Relaxed surfaces of ScHf2Ir3 (P4/mmm)

Miller indices refer to the conventional cell with roughly a = 3.2 Å, c = 9.9 Å. A slab's termination, or an adsorbate's site, needn't be the most stable one. Unless it was free, the lattice is the bulk crystal's, which may come from another functional.

A (104) slab (24 Hf, 36 Ir and 12 Sc atoms), relaxed in r2SCAN:
72
Lattice="3.1091 0 0 0 32.7117 0 0 0 27.1162" pbc="T T F"
Sc 0 1.055 7.535
Ir 1.555 19.559 7.906
Hf 0 21.654 8.172
Ir 1.555 3.103 8.26
Hf 0 5.34 8.343
Ir 1.555 23.871 8.743
Hf 0 26.184 8.803
Ir 1.555 7.544 8.915
Hf 0 9.879 8.961
Sc 0 30.616 9.208
Ir 1.555 28.35 9.289
Ir 1.555 12.029 9.495
Sc 0 14.316 9.479
Ir 1.555 0.259 9.633
Hf 0 18.805 9.946
Ir 1.555 16.547 10.097
Hf 0 2.61 10.376
Ir 1.555 21.136 10.505
Ir 1.555 4.925 10.727
Hf 0 23.552 10.874
Hf 0 7.251 11.065
Ir 1.555 25.826 11.133
Ir 1.555 9.493 11.272
Sc 0 28.171 11.404
Sc 0 11.825 11.616
Ir 1.555 30.539 11.661
Hf 0 0.076 11.986
Ir 1.555 14.11 11.988
Hf 0 16.395 12.221
Ir 1.555 18.739 12.508
Ir 1.555 2.461 12.827
Hf 0 21.018 12.833
Hf 0 4.687 13.141
Ir 1.555 23.313 13.171
Ir 1.555 6.971 13.383
Sc 0 25.603 13.473
Sc 0 9.281 13.643
Ir 1.555 27.912 13.733
Ir 1.555 11.571 13.945
Hf 0 30.197 13.976
Hf 0 13.865 14.283
Ir 1.555 32.423 14.29
Ir 1.555 16.145 14.609
Hf 0 18.489 14.895
Hf 0 2.095 15.13
Ir 1.555 20.773 15.128
Ir 1.555 4.344 15.455
Sc 0 23.058 15.5
Sc 0 6.712 15.712
Ir 1.555 25.391 15.844
Ir 1.555 9.057 15.984
Hf 0 27.633 16.051
Hf 0 11.331 16.242
Ir 1.555 29.958 16.389
Ir 1.555 13.747 16.611
Hf 0 32.274 16.74
Ir 1.555 18.337 17.019
Hf 0 16.079 17.171
Ir 1.555 1.913 17.483
Sc 0 20.567 17.637
Ir 1.555 22.855 17.622
Ir 1.555 6.533 17.828
Sc 0 4.267 17.908
Hf 0 25.004 18.155
Ir 1.555 27.34 18.202
Hf 0 8.7 18.314
Ir 1.555 11.013 18.373
Hf 0 29.543 18.773
Hf 0 13.23 18.944
Ir 1.555 31.78 18.856
Ir 1.555 15.324 19.211
Sc 0 1.117 19.581

A (104) slab (36 Hf, 54 Ir and 18 Sc atoms), relaxed in r2SCAN:
108
Lattice="3.1091 0 0 0 32.7117 0 0 0 33.1742" pbc="T T F"
Sc 0 1.009 7.55
Ir 1.555 19.702 7.876
Ir 1.555 3.111 8.148
Hf 0 5.38 8.246
Hf 0 21.798 8.159
Ir 1.555 23.988 8.78
Ir 1.555 7.572 8.859
Hf 0 9.913 8.94
Hf 0 26.292 8.884
Sc 0 30.651 9.342
Sc 0 14.311 9.395
Ir 1.555 12.05 9.491
Ir 1.555 28.428 9.453
Ir 1.555 0.317 9.732
Hf 0 18.873 9.88
Ir 1.555 16.6 9.951
Hf 0 2.65 10.259
Ir 1.555 21.214 10.464
Ir 1.555 4.946 10.606
Hf 0 23.631 10.911
Hf 0 7.291 11.011
Ir 1.555 25.87 11.208
Ir 1.555 9.506 11.276
Sc 0 11.833 11.618
Sc 0 28.212 11.576
Ir 1.555 30.558 11.842
Ir 1.555 14.128 11.892
Hf 0 0.079 12.081
Hf 0 16.433 12.061
Ir 1.555 18.783 12.435
Ir 1.555 2.427 12.627
Hf 0 21.073 12.781
Hf 0 4.753 12.991
Ir 1.555 23.368 13.229
Ir 1.555 7.007 13.346
Sc 0 25.701 13.564
Sc 0 9.341 13.657
Ir 1.555 28.012 13.927
Ir 1.555 11.647 14.016
Hf 0 13.927 14.187
Hf 0 30.298 14.176
Ir 1.555 16.227 14.407
Ir 1.555 32.584 14.433
Hf 0 18.582 14.816
Hf 0 2.233 14.966
Ir 1.555 20.85 15.058
Ir 1.555 4.517 15.254
Sc 0 23.232 15.55
Sc 0 6.903 15.706
Ir 1.555 25.601 15.894
Ir 1.555 9.228 15.998
Hf 0 11.535 16.324
Hf 0 27.917 16.26
Ir 1.555 13.896 16.587
Ir 1.555 30.252 16.587
Hf 0 16.257 16.851
Hf 0 32.586 16.915
Ir 1.555 18.564 17.176
Ir 1.555 2.19 17.28
Sc 0 20.889 17.468
Sc 0 4.56 17.625
Ir 1.555 23.275 17.92
Ir 1.555 6.942 18.116
Hf 0 25.558 18.208
Hf 0 9.209 18.358
Ir 1.555 27.919 18.741
Ir 1.555 11.565 18.767
Hf 0 13.864 18.987
Hf 0 30.205 18.999
Ir 1.555 16.144 19.158
Ir 1.555 32.491 19.247
Sc 0 18.451 19.517
Sc 0 2.09 19.61
Ir 1.555 20.785 19.828
Ir 1.555 4.424 19.945
Hf 0 23.039 20.183
Hf 0 6.718 20.393
Ir 1.555 25.365 20.547
Ir 1.555 9.009 20.739
Hf 0 11.358 21.113
Hf 0 27.713 21.094
Ir 1.555 13.663 21.282
Ir 1.555 29.945 21.332
Sc 0 15.958 21.556
Sc 0 32.291 21.599
Ir 1.555 18.285 21.898
Ir 1.555 1.922 21.966
Hf 0 20.501 22.163
Hf 0 4.16 22.263
Ir 1.555 22.846 22.568
Ir 1.555 6.578 22.711
Hf 0 25.141 22.915
Ir 1.555 11.191 23.223
Hf 0 8.919 23.294
Ir 1.555 27.475 23.442
Ir 1.555 15.742 23.683
Ir 1.555 32.075 23.721
Sc 0 13.481 23.779
Sc 0 29.852 23.833
Hf 0 17.879 24.234
Hf 0 1.5 24.29
Ir 1.555 20.219 24.315
Ir 1.555 3.804 24.394
Hf 0 22.411 24.928
Hf 0 5.993 25.016
Ir 1.555 24.681 25.026
Ir 1.555 8.089 25.298
Sc 0 26.782 25.625

A (001) slab (4 Hf, 6 Ir and 2 Sc atoms), relaxed in r2SCAN:
12
Lattice="4.3969 0 0 0 4.3969 0 0 0 25.6232" pbc="T T F"
Sc 0 0 7.818
Ir 2.198 0 9.366
Ir 0 2.198 9.366
Hf 2.198 2.198 10.947
Hf 0 0 11.06
Ir 2.198 0 12.812
Ir 0 2.198 12.812
Hf 2.198 2.198 14.563
Hf 0 0 14.676
Ir 2.198 0 16.257
Ir 0 2.198 16.257
Sc 2.198 2.198 17.805

A (104) slab (12 Hf, 18 Ir and 6 Sc atoms), relaxed in r2SCAN with the first 14 atoms held:
36
Lattice="3.1091 0 0 0 16.3559 0 0 0 26.7721" pbc="T T F"
Ir 1.555 9.289 11.195
Sc 0 11.628 11.539
Ir 1.555 13.966 11.883
Hf 0 16.266 12.182
Ir 1.555 2.268 12.548
Hf 0 4.626 12.915
Ir 1.555 6.925 13.214
Sc 0 9.264 13.558
Ir 1.555 11.602 13.902
Hf 0 13.902 14.201
Ir 1.555 16.26 14.568
Hf 0 2.262 14.935
Ir 1.555 4.561 15.233
Sc 0 6.9 15.577
Sc 0 0.728 7.587
Ir 1.555 2.856 8.102
Hf 0 5.134 8.164
Ir 1.555 7.345 8.757
Hf 0 9.676 8.858
Ir 1.555 11.823 9.423
Sc 0 14.083 9.414
Ir 1.555 0.104 9.812
Hf 0 2.441 10.223
Ir 1.555 4.735 10.526
Hf 0 7.09 10.912
Ir 1.555 9.206 15.945
Hf 0 11.45 16.197
Ir 1.555 13.864 16.552
Ir 1.555 2.094 17.051
Hf 0 16.176 17.114
Sc 0 4.342 17.685
Ir 1.555 6.636 17.696
Hf 0 8.791 18.25
Ir 1.555 11.108 18.335
Hf 0 13.329 18.895
Ir 1.555 15.425 19.147
